Relaxed structures from a DFT study of an N vacancy near the interface of Si3N4 on Si(001)

They can include metastable forms and reference structures, such as a clean host or a free molecule. Learned potentials proposed many of the starting structures, and made any amorphous part.

A periodic cell (H18N71Si163, charge -1), relaxed in r2SCAN:
252
Lattice="11.5491 0 0 0 11.5491 0 0.5542 0.4135 28.1478" pbc="T T T"
N 6.856 3.535 0.024
N 11.43 5.048 0.023
Si 6.571 8.961 0.036
N 6.588 10.65 0.142
H 0.084 6.032 0.16
N 4.022 3.925 0.42
N 4.169 0.299 0.553
Si 9.735 0.469 0.792
Si 9.971 4.552 0.94
Si 9.729 8.484 0.958
Si 2.461 3.481 1.104
Si 5.616 3.811 1.186
Si 2.563 11.556 1.212
Si 2.816 7.743 1.308
Si 5.647 11.44 1.395
Si 5.209 7.852 1.535
Si 9.986 2.379 2.21
Si 2.124 5.68 2.323
Si 9.784 6.386 2.345
Si 5.875 5.818 2.487
Si 9.635 10.216 2.477
Si 5.99 1.939 2.566
Si 2.171 9.662 2.552
Si 2.262 1.834 2.683
Si 5.703 9.699 2.916
Si 8.038 2.178 3.711
Si 0.186 6.063 3.69
Si 7.876 6.052 3.742
Si 0.205 2.154 3.788
Si 0.105 9.895 3.756
Si 3.961 5.782 3.876
Si 7.818 9.86 3.937
Si 4.139 1.944 4.041
Si 3.833 9.745 4.213
Si 0.18 4.118 5.107
Si 7.927 4.09 5.107
Si 0.166 7.934 5.133
Si 0.164 0.228 5.192
Si 7.889 0.28 5.213
Si 7.849 7.89 5.221
Si 4.04 3.937 5.293
Si 3.943 7.708 5.312
Si 3.996 0.134 5.483
Si 9.822 4.066 6.514
Si 9.803 7.866 6.545
Si 9.802 0.185 6.595
Si 2.058 4.037 6.563
Si 6.015 4.036 6.553
Si 5.929 7.841 6.59
Si 2.015 7.851 6.613
Si 2.008 0.205 6.689
Si 6.006 0.191 6.674
Si 9.802 2.154 7.915
Si 9.805 5.955 7.935
Si 5.97 2.149 7.974
Si 2.031 2.156 7.985
Si 2.045 5.936 7.963
Si 5.962 5.934 7.955
Si 2.059 9.77 7.979
Si 5.967 9.759 7.969
Si 9.796 9.774 7.95
Si 7.899 2.146 9.319
Si 4.002 2.151 9.292
Si 11.677 2.152 9.349
Si 7.879 5.945 9.316
Si 11.701 5.934 9.344
Si 4.003 5.955 9.286
Si 7.876 9.742 9.346
Si 4.015 9.773 9.306
Si 11.705 9.75 9.358
Si 4.009 0.183 10.599
Si 7.879 0.184 10.619
Si 11.703 0.181 10.636
Si 3.992 4.064 10.678
Si 7.872 4.058 10.721
Si 11.707 4.057 10.748
Si 4.008 7.843 10.701
Si 7.861 7.816 10.745
Si 11.711 7.82 10.755
Si 5.934 0.216 11.941
Si 2.096 0.203 11.964
Si 5.901 4.073 12.048
Si 9.789 11.676 11.986
Si 2.109 4.07 12.098
Si 9.789 4.057 12.101
Si 2.109 7.826 12.122
Si 5.907 7.822 12.109
Si 9.78 7.78 12.124
Si 5.869 2.122 13.334
Si 9.804 2.056 13.304
Si 2.056 9.85 13.331
Si 5.954 9.859 13.296
Si 2.151 2.099 13.369
Si 9.775 9.759 13.371
Si 2.135 5.921 13.598
Si 5.868 5.898 13.563
Si 9.79 5.9 13.602
Si 7.837 2.025 14.557
Si 11.744 2.006 14.622
Si 4.017 10.004 14.589
Si 11.695 9.748 14.72
Si 7.839 9.75 14.699
Si 4.021 2.182 14.833
Si 7.795 5.826 14.925
Si 11.761 5.89 14.985
Si 4.013 5.922 15.121
Si 4.08 8.205 15.991
Si 7.815 11.733 15.962
Si 11.657 11.689 16.03
Si 7.837 3.737 16.12
Si 11.75 3.771 16.134
Si 7.751 7.854 16.131
Si 4.003 0.252 16.152
Si 11.83 7.931 16.238
Si 3.99 3.818 16.604
H 9.615 9.715 17.137
Si 9.692 0.664 17.264
Si 9.804 3.151 17.277
Si 9.734 8.222 17.287
Si 5.888 8.508 17.445
Si 2.316 8.577 17.44
Si 2 11.712 17.434
Si 5.995 11.718 17.453
Si 6.134 3.27 17.725
Si 1.833 3.286 17.807
N 6.106 10.111 18.182
N 2.128 10.16 18.282
N 1.64 1.578 18.5
N 6.165 1.599 18.527
N 2.698 7.3 18.559
N 5.596 7.264 18.604
H 6.336 6.578 18.714
N 9.835 4.012 18.848
H 6.933 10.071 18.796
N 6.676 4.374 19.007
N 1.404 4.478 19.048
H 11.571 6.906 19.071
Si 9.952 11.05 19.318
Si 4.158 6.858 19.449
N 11.157 9.792 19.363
Si 9.857 8.614 19.58
Si 8.269 4.056 19.662
N 4.027 5.117 19.716
Si 1.368 7.111 19.654
Si 11.359 4.197 19.756
Si 1.247 10.022 19.807
Si 0.754 1.258 20.039
N 8.782 9.976 20.015
N 10.652 0.735 20.211
Si 6.412 1.783 20.274
H 10.026 1.521 20.358
Si 5.479 4.534 20.378
Si 2.525 4.695 20.512
N 7.916 2.573 20.564
N 11.949 2.806 20.611
N 1.538 8.582 20.581
H 6.311 9.211 20.625
N 1.575 11.434 20.812
N 5.274 2.944 20.951
N 1.906 6.214 21.002
N 4.216 7.614 21.021
N 9.333 7.71 20.982
N 8.486 4.967 21.111
H 3.962 9.685 21.248
N 11.003 5.012 21.277
N 5.98 0.646 21.519
N 5.964 5.669 21.529
N 6.7 9.443 21.537
Si 2.631 7.694 21.564
Si 8.395 9.222 21.551
H 6.954 5.606 21.71
Si 9.655 6.114 21.704
Si 11.24 3.407 22.017
Si 8.38 3.501 21.981
N 4.044 10.413 21.958
Si 4.922 1.847 22.218
Si 2.686 11.454 22.197
N 3.211 1.56 22.258
Si 5.735 10.641 22.277
N 9.812 2.664 22.4
Si 5.319 7.061 22.384
H 11.588 8.702 22.411
Si 2.475 3.114 22.573
H 11.027 11.527 22.791
N 11.316 7.95 23.034
N 2.442 8.143 23.122
N 0.844 2.998 23.16
N 8.973 9.514 23.202
N 9.315 6.381 23.428
N 8.03 3.779 23.688
Si 9.827 8.062 23.818
N 2.102 10.878 23.802
N 10.891 11.501 23.801
N 8.231 0.919 23.864
N 5.467 1.995 23.852
Si 9.122 2.377 23.928
N 4.315 6.107 23.882
Si 1.135 7.443 23.906
N 1.432 5.803 23.982
N 6.095 10.795 24.006
N 3.212 3.612 24.054
Si 9.231 11.053 24.167
Si 2.66 9.294 24.338
H 0.704 5.252 24.427
Si 6.609 0.857 24.469
Si 8.418 5.292 24.494
H 4.327 7.888 24.532
Si 2.956 5.273 24.552
Si 12.011 2.753 24.786
Si 0.804 11.559 24.755
N 4.226 8.85 24.872
Si 4.465 2.85 24.974
Si 5.513 5.7 24.989
N 7.11 6.263 24.972
N 10.313 2.487 25.074
N 1.379 8.442 25.311
Si 5.553 9.775 25.301
N 1.32 1.512 25.502
N 10.093 8.399 25.543
N 5.245 4.165 25.722
N 11.97 4.117 25.811
N 8.813 10.828 25.852
N 9.143 4.837 26.027
N 11.896 10.738 26.137
N 6.614 1.047 26.202
Si 10.362 3.706 26.244
Si 11.654 9.055 26.243
N 3.922 1.81 26.267
N 6.99 8.829 26.311
N 2.848 5.29 26.351
Si 8.815 9.216 26.351
Si 6.802 7.05 26.494
N 4.809 10.658 26.537
N 5.227 6.517 26.621
Si 2.313 1.752 26.912
H 4.034 10.155 26.947
Si 5.048 0.725 26.972
Si 4.449 5.052 27.01
Si 8.024 11.942 27.035
Si 1.448 4.607 27.061
H 10.42 3.251 27.634
Si 8.606 5.063 27.684
N 7.844 6.575 27.735
Si 12.018 11.092 27.812
N 9.067 1.341 27.884
N 2.034 3.213 27.904
H 2.989 8.336 28.026
N 11.612 9.266 28.016
N 2.058 11.912 27.968
H 7.729 2.976 28.102
H 8.438 7.302 28.12
N 8.856 9.011 28.065

A periodic cell (H18N71Si163, net moment 1 μB), relaxed in r2SCAN:
252
Lattice="11.5491 0 0 0 11.5491 0 0.5542 0.4135 28.1478" pbc="T T T"
N 6.882 3.553 0.026
N 11.454 5.027 0.041
Si 6.614 8.971 0.036
H 0.104 6.014 0.162
N 6.619 10.659 0.152
N 4.049 3.919 0.455
N 4.192 0.28 0.568
Si 9.769 0.456 0.79
Si 9.772 8.482 0.947
Si 9.989 4.542 0.951
Si 2.483 3.462 1.117
Si 5.653 3.813 1.205
Si 2.581 11.546 1.214
Si 2.837 7.739 1.311
Si 5.673 11.435 1.408
Si 5.237 7.856 1.531
Si 10.002 2.368 2.22
Si 2.14 5.676 2.33
Si 9.801 6.386 2.352
Si 5.893 5.825 2.498
Si 9.661 10.203 2.483
Si 6.011 1.936 2.578
Si 2.181 9.654 2.558
Si 2.273 1.821 2.696
Si 5.721 9.692 2.926
Si 8.055 2.173 3.722
Si 0.199 6.058 3.695
Si 7.893 6.053 3.749
Si 0.217 2.151 3.799
Si 0.117 9.891 3.765
Si 3.973 5.779 3.881
Si 7.835 9.857 3.94
Si 4.153 1.943 4.046
Si 3.843 9.746 4.215
Si 0.181 4.117 5.119
Si 7.931 4.09 5.115
Si 0.166 7.931 5.142
Si 0.165 0.227 5.202
Si 7.896 0.277 5.221
Si 7.853 7.89 5.229
Si 4.04 3.937 5.302
Si 3.943 7.706 5.316
Si 3.996 0.133 5.489
Si 9.821 4.065 6.524
Si 9.801 0.185 6.604
Si 2.057 4.036 6.573
Si 6.015 4.035 6.56
Si 5.926 7.84 6.59
Si 2.013 7.853 6.616
Si 9.8 7.867 6.552
Si 2.007 0.208 6.694
Si 6.005 0.19 6.676
Si 9.789 2.153 7.926
Si 9.792 5.957 7.944
Si 5.957 2.146 7.98
Si 2.019 2.156 7.995
Si 2.034 5.939 7.969
Si 5.947 5.935 7.96
Si 2.047 9.774 7.981
Si 5.951 9.758 7.966
Si 9.785 9.777 7.956
Si 7.88 2.145 9.327
Si 3.988 2.153 9.3
Si 11.685 5.94 9.35
Si 3.988 5.961 9.291
Si 7.862 5.951 9.319
Si 7.855 9.741 9.339
Si 3.999 9.773 9.304
Si 11.661 2.153 9.357
Si 11.69 9.751 9.36
Si 3.981 0.179 10.599
Si 7.841 0.176 10.617
Si 11.678 0.181 10.64
Si 3.964 4.071 10.682
Si 7.837 4.063 10.721
Si 7.834 7.827 10.744
Si 3.981 7.851 10.702
Si 11.679 4.062 10.751
Si 11.69 7.829 10.759
Si 5.896 0.215 11.948
Si 2.07 0.199 11.967
Si 9.75 11.659 11.976
Si 2.077 4.08 12.101
Si 5.87 4.089 12.055
Si 9.752 4.065 12.098
Si 2.085 7.836 12.128
Si 5.879 7.834 12.106
Si 9.751 7.788 12.12
Si 9.729 2.046 13.27
Si 5.813 2.13 13.327
Si 2.024 9.855 13.349
Si 5.917 9.859 13.308
Si 2.103 2.102 13.357
Si 9.748 9.758 13.383
Si 2.093 5.935 13.601
Si 5.831 5.923 13.564
Si 9.744 5.915 13.592
Si 7.775 2.019 14.553
Si 11.669 1.985 14.566
Si 3.983 10.008 14.616
Si 7.805 9.745 14.708
Si 11.666 9.745 14.749
Si 3.966 2.211 14.833
Si 7.753 5.847 14.931
Si 11.706 5.908 14.973
Si 3.975 5.958 15.12
Si 11.649 3.764 16.033
Si 4.009 8.222 16.041
Si 7.774 11.727 15.96
Si 11.584 11.712 16.025
Si 3.968 0.281 16.146
Si 7.775 3.744 16.097
Si 7.72 7.866 16.159
Si 11.777 7.931 16.277
Si 3.937 3.873 16.59
H 9.577 9.757 17.123
Si 9.629 0.682 17.288
Si 9.731 3.157 17.253
Si 9.691 8.273 17.341
Si 1.949 11.776 17.412
Si 5.843 8.508 17.473
Si 2.247 8.591 17.52
Si 5.956 11.712 17.466
Si 6.085 3.261 17.718
Si 1.727 3.41 17.693
N 6.03 10.113 18.203
N 2.053 10.216 18.261
N 1.581 1.705 18.417
N 6.162 1.591 18.529
N 2.699 7.254 18.569
N 5.592 7.262 18.647
N 1.022 4.764 18.652
H 6.321 6.557 18.692
N 9.731 4.012 18.822
H 6.747 10.069 18.938
N 6.633 4.369 18.997
H 11.65 7.072 19.099
Si 1.393 6.357 19.276
N 11.1 9.911 19.41
Si 9.901 11.158 19.404
Si 4.151 6.812 19.466
Si 9.837 8.719 19.63
Si 8.216 4.074 19.667
Si 11.251 4.288 19.684
N 4.001 5.061 19.739
Si 1.212 10.125 19.831
Si 0.76 1.406 19.991
N 8.733 10.077 20.128
N 10.646 0.904 20.175
H 10.016 1.686 20.314
Si 6.413 1.752 20.287
Si 5.479 4.451 20.359
N 0.476 2.988 20.524
N 7.876 2.613 20.601
N 1.591 8.893 20.759
N 1.582 11.615 20.75
N 5.23 2.871 20.933
N 1.824 6.205 20.919
N 9.304 7.769 20.999
N 8.428 5.036 21.082
N 4.176 7.527 21.079
H 6.123 8.698 21.054
Si 2.924 4.915 21.237
N 10.95 5.09 21.225
H 3.909 9.627 21.306
Si 2.483 7.751 21.432
N 6.021 0.598 21.535
Si 8.359 9.222 21.609
N 5.924 5.476 21.682
H 6.827 5.919 21.674
Si 9.619 6.163 21.676
N 6.638 9.226 21.761
N 4.048 10.413 21.934
Si 11.283 3.502 21.968
Si 8.361 3.582 21.986
Si 2.668 11.443 22.144
Si 4.945 1.803 22.241
Si 4.488 6.198 22.256
H 11.681 8.605 22.305
Si 5.728 10.594 22.296
N 3.241 1.528 22.358
N 9.836 2.779 22.372
Si 2.499 3.059 22.692
H 11.069 11.516 22.786
N 11.366 7.958 23.033
N 0.836 2.992 23.149
N 2.51 7.994 23.093
N 9.003 9.546 23.229
N 9.322 6.422 23.41
N 8.046 3.817 23.703
N 2.098 10.815 23.743
Si 9.88 8.096 23.803
N 10.924 11.533 23.795
N 8.269 0.948 23.854
N 5.518 2.027 23.861
Si 9.154 2.414 23.893
Si 1.168 7.404 23.894
N 1.467 5.755 23.995
N 4.374 6.123 23.997
N 6.113 10.83 24.02
N 3.224 3.597 24.167
Si 2.71 9.235 24.235
Si 9.271 11.085 24.168
H 0.734 5.193 24.416
Si 6.652 0.877 24.47
Si 8.458 5.332 24.485
H 4.421 7.874 24.487
Si 2.962 5.248 24.646
Si 0.846 11.526 24.729
Si 12.013 2.724 24.782
N 4.315 8.856 24.75
Si 4.512 2.831 25.018
N 7.146 6.323 24.956
N 10.318 2.496 25.071
Si 5.602 5.675 25.066
N 1.448 8.405 25.293
Si 5.583 9.798 25.299
N 1.355 1.489 25.478
N 10.144 8.405 25.538
N 12.005 4.087 25.825
N 5.282 4.157 25.772
N 8.859 10.853 25.857
N 9.176 4.873 26.023
N 11.954 10.711 26.121
N 6.64 1.037 26.212
Si 10.379 3.72 26.234
Si 11.722 9.029 26.225
N 3.96 1.781 26.285
N 7.032 8.854 26.314
Si 8.873 9.237 26.344
N 2.878 5.315 26.411
Si 6.85 7.089 26.507
N 4.821 10.627 26.554
N 5.287 6.508 26.652
Si 2.341 1.731 26.899
H 4.027 10.133 26.937
Si 8.058 0.402 27.041
Si 5.08 0.694 26.988
Si 1.47 4.585 27.084
Si 4.483 5.057 27.059
H 10.394 3.262 27.626
Si 8.639 5.078 27.685
N 7.888 6.597 27.743
Si 12.052 11.071 27.795
N 9.093 1.347 27.905
N 2.073 3.193 27.904
H 3.008 8.326 28.03
N 11.66 9.249 28.008
N 2.083 11.9 27.967
H 7.751 2.993 28.096
H 8.501 7.318 28.108
N 8.9 9.029 28.06

A periodic cell (H18N71Si163, charge -1), relaxed in r2SCAN:
252
Lattice="11.5491 0 0 0 11.5491 0 0.5542 0.4135 28.1478" pbc="T T T"
N 6.868 3.548 0.02
N 11.437 5.027 0.03
Si 6.604 8.966 0.035
N 6.604 10.653 0.146
H 0.101 6.008 0.168
N 4.038 3.917 0.451
N 4.18 0.278 0.562
Si 9.754 0.459 0.786
Si 9.977 4.54 0.949
Si 9.761 8.479 0.949
Si 2.47 3.462 1.115
Si 5.642 3.809 1.203
Si 2.569 11.541 1.211
Si 2.828 7.734 1.306
Si 5.66 11.432 1.404
Si 5.227 7.851 1.528
Si 9.992 2.366 2.211
Si 2.128 5.672 2.323
Si 9.791 6.381 2.345
Si 5.883 5.82 2.494
Si 9.649 10.207 2.472
Si 5.999 1.931 2.573
Si 2.172 9.652 2.55
Si 2.261 1.816 2.688
Si 5.711 9.69 2.921
Si 8.043 2.169 3.716
Si 7.882 6.049 3.745
Si 0.187 6.057 3.691
Si 0.205 2.148 3.793
Si 0.108 9.888 3.759
Si 3.961 5.776 3.875
Si 7.826 9.852 3.933
Si 4.139 1.94 4.041
Si 3.833 9.74 4.21
Si 0.171 4.112 5.11
Si 7.92 4.085 5.109
Si 0.157 7.928 5.134
Si 0.155 0.223 5.195
Si 7.884 0.272 5.214
Si 7.843 7.886 5.222
Si 4.03 3.933 5.294
Si 3.93 7.703 5.309
Si 3.985 0.13 5.482
Si 9.81 4.062 6.518
Si 9.791 7.862 6.547
Si 9.791 0.181 6.598
Si 2.046 4.033 6.566
Si 6.003 4.032 6.554
Si 2.002 7.847 6.612
Si 5.914 7.835 6.583
Si 1.997 0.203 6.69
Si 5.994 0.186 6.671
Si 9.78 2.15 7.92
Si 9.783 5.953 7.938
Si 5.947 2.144 7.975
Si 2.009 2.153 7.99
Si 2.023 5.934 7.964
Si 5.938 5.932 7.953
Si 2.036 9.767 7.976
Si 5.94 9.753 7.96
Si 9.774 9.77 7.951
Si 3.977 2.15 9.297
Si 7.871 2.142 9.322
Si 7.851 5.947 9.314
Si 11.676 5.934 9.346
Si 3.977 5.956 9.287
Si 7.843 9.736 9.334
Si 3.989 9.77 9.301
Si 11.652 2.148 9.354
Si 11.681 9.747 9.357
Si 3.972 0.177 10.598
Si 7.832 0.171 10.611
Si 11.668 0.175 10.638
Si 3.956 4.068 10.682
Si 7.83 4.062 10.717
Si 3.972 7.847 10.701
Si 7.825 7.821 10.74
Si 11.669 4.057 10.75
Si 11.679 7.821 10.757
Si 5.889 0.212 11.945
Si 2.06 0.196 11.966
Si 9.738 11.654 11.972
Si 2.067 4.075 12.102
Si 5.862 4.085 12.053
Si 9.742 4.059 12.096
Si 2.074 7.834 12.127
Si 5.871 7.832 12.106
Si 9.739 7.784 12.117
Si 9.722 2.039 13.266
Si 5.807 2.127 13.328
Si 2.016 9.851 13.349
Si 5.908 9.859 13.309
Si 2.094 2.096 13.362
Si 9.739 9.751 13.383
Si 2.084 5.931 13.602
Si 5.823 5.92 13.565
Si 9.736 5.909 13.592
Si 7.771 2.013 14.548
Si 11.654 1.979 14.564
Si 3.975 10.007 14.613
Si 7.798 9.742 14.707
Si 11.654 9.745 14.747
Si 3.96 2.203 14.831
Si 7.746 5.842 14.93
Si 11.694 5.905 14.974
Si 3.966 5.956 15.12
Si 11.643 3.756 16.032
Si 3.999 8.225 16.042
Si 7.764 11.726 15.964
Si 11.585 11.706 16.03
Si 7.768 3.736 16.095
Si 3.957 0.276 16.152
Si 7.709 7.861 16.16
Si 11.771 7.929 16.279
Si 3.927 3.867 16.589
H 9.572 9.752 17.126
Si 9.622 0.676 17.284
Si 9.723 3.15 17.25
Si 9.682 8.266 17.335
Si 1.94 11.772 17.409
Si 5.834 8.506 17.47
Si 2.236 8.592 17.518
Si 5.949 11.706 17.458
Si 6.075 3.256 17.712
Si 1.718 3.405 17.688
N 6.025 10.108 18.205
N 2.053 10.212 18.269
N 1.578 1.705 18.422
N 6.152 1.588 18.528
N 2.687 7.255 18.575
N 5.582 7.259 18.649
N 1.014 4.763 18.653
H 6.306 6.547 18.682
N 9.721 4.008 18.821
H 6.77 10.066 18.912
N 6.622 4.366 18.995
H 11.639 7.072 19.105
Si 1.383 6.355 19.275
N 11.093 9.905 19.411
Si 9.895 11.154 19.397
Si 4.14 6.811 19.463
Si 9.83 8.715 19.625
Si 8.206 4.07 19.663
Si 11.242 4.286 19.68
N 3.991 5.06 19.739
Si 1.206 10.121 19.829
Si 0.752 1.404 19.985
N 8.725 10.073 20.124
N 10.638 0.896 20.178
Si 6.4 1.749 20.28
H 10.009 1.68 20.308
Si 5.468 4.448 20.355
N 0.462 2.985 20.522
N 7.863 2.611 20.601
N 1.582 8.901 20.777
N 1.571 11.613 20.751
N 5.217 2.868 20.931
N 1.814 6.204 20.919
N 9.295 7.766 20.998
H 6.12 8.707 21.04
N 8.417 5.034 21.08
N 4.166 7.524 21.079
Si 2.913 4.913 21.233
N 10.939 5.088 21.223
H 3.899 9.622 21.308
Si 2.473 7.749 21.432
N 6.011 0.596 21.532
Si 8.351 9.22 21.603
N 5.914 5.47 21.682
H 6.813 5.92 21.667
Si 9.609 6.159 21.672
N 6.63 9.224 21.757
N 4.039 10.41 21.933
Si 11.272 3.499 21.963
Si 8.349 3.58 21.983
Si 2.656 11.438 22.139
Si 4.935 1.8 22.237
Si 4.478 6.194 22.253
H 11.676 8.6 22.3
Si 5.719 10.592 22.291
N 3.232 1.524 22.357
N 9.825 2.778 22.369
Si 2.488 3.056 22.686
H 11.057 11.513 22.781
N 11.358 7.959 23.034
N 0.826 2.988 23.144
N 2.503 7.988 23.096
N 8.993 9.542 23.226
N 9.313 6.419 23.408
N 8.035 3.814 23.7
N 2.087 10.81 23.742
Si 9.871 8.094 23.8
N 10.913 11.53 23.791
N 8.258 0.945 23.851
N 5.507 2.023 23.858
Si 9.144 2.411 23.89
Si 1.159 7.401 23.894
N 1.456 5.753 23.994
N 4.365 6.119 23.994
N 6.104 10.826 24.016
N 3.213 3.595 24.163
Si 2.7 9.232 24.235
Si 9.26 11.081 24.166
H 0.725 5.19 24.418
Si 6.641 0.874 24.467
Si 8.45 5.327 24.483
H 4.413 7.871 24.481
Si 2.952 5.246 24.642
N 4.306 8.851 24.748
Si 0.835 11.522 24.726
Si 12.003 2.721 24.776
Si 4.501 2.827 25.014
N 7.137 6.317 24.953
N 10.309 2.492 25.067
Si 5.592 5.671 25.063
N 1.438 8.402 25.294
Si 5.574 9.794 25.296
N 1.344 1.486 25.474
N 10.134 8.402 25.535
N 11.996 4.085 25.818
N 5.271 4.153 25.768
N 8.847 10.849 25.853
N 9.167 4.865 26.021
N 11.941 10.709 26.118
N 6.627 1.034 26.208
Si 10.371 3.714 26.232
Si 11.71 9.027 26.224
N 3.948 1.778 26.279
N 7.022 8.85 26.309
Si 8.862 9.233 26.342
N 2.868 5.313 26.407
Si 6.841 7.085 26.504
N 4.808 10.625 26.546
N 5.278 6.504 26.647
Si 2.329 1.728 26.897
H 4.019 10.127 26.935
Si 8.044 0.398 27.039
Si 5.067 0.691 26.985
Si 1.457 4.583 27.079
Si 4.472 5.054 27.057
H 10.401 3.256 27.621
Si 8.628 5.07 27.684
N 7.88 6.592 27.737
Si 12.038 11.071 27.792
N 9.079 1.349 27.895
N 2.061 3.191 27.898
H 3.002 8.325 28.023
N 11.647 9.249 28.005
N 2.072 11.897 27.96
H 7.74 2.989 28.094
H 8.492 7.312 28.105
N 8.889 9.024 28.056
